Relaxed crystal structures

LiCu2S2 (P-3m1), relaxed in r2SCAN:
{"group": "P-3m1", "cell": {"a": 3.749, "c": 6.293}, "sites": [["Li", "1a", 0, 0, 0], ["Cu", "2d", "1/3", "2/3", 0.3656], ["S", "2d", "1/3", "2/3", 0.7487]]}
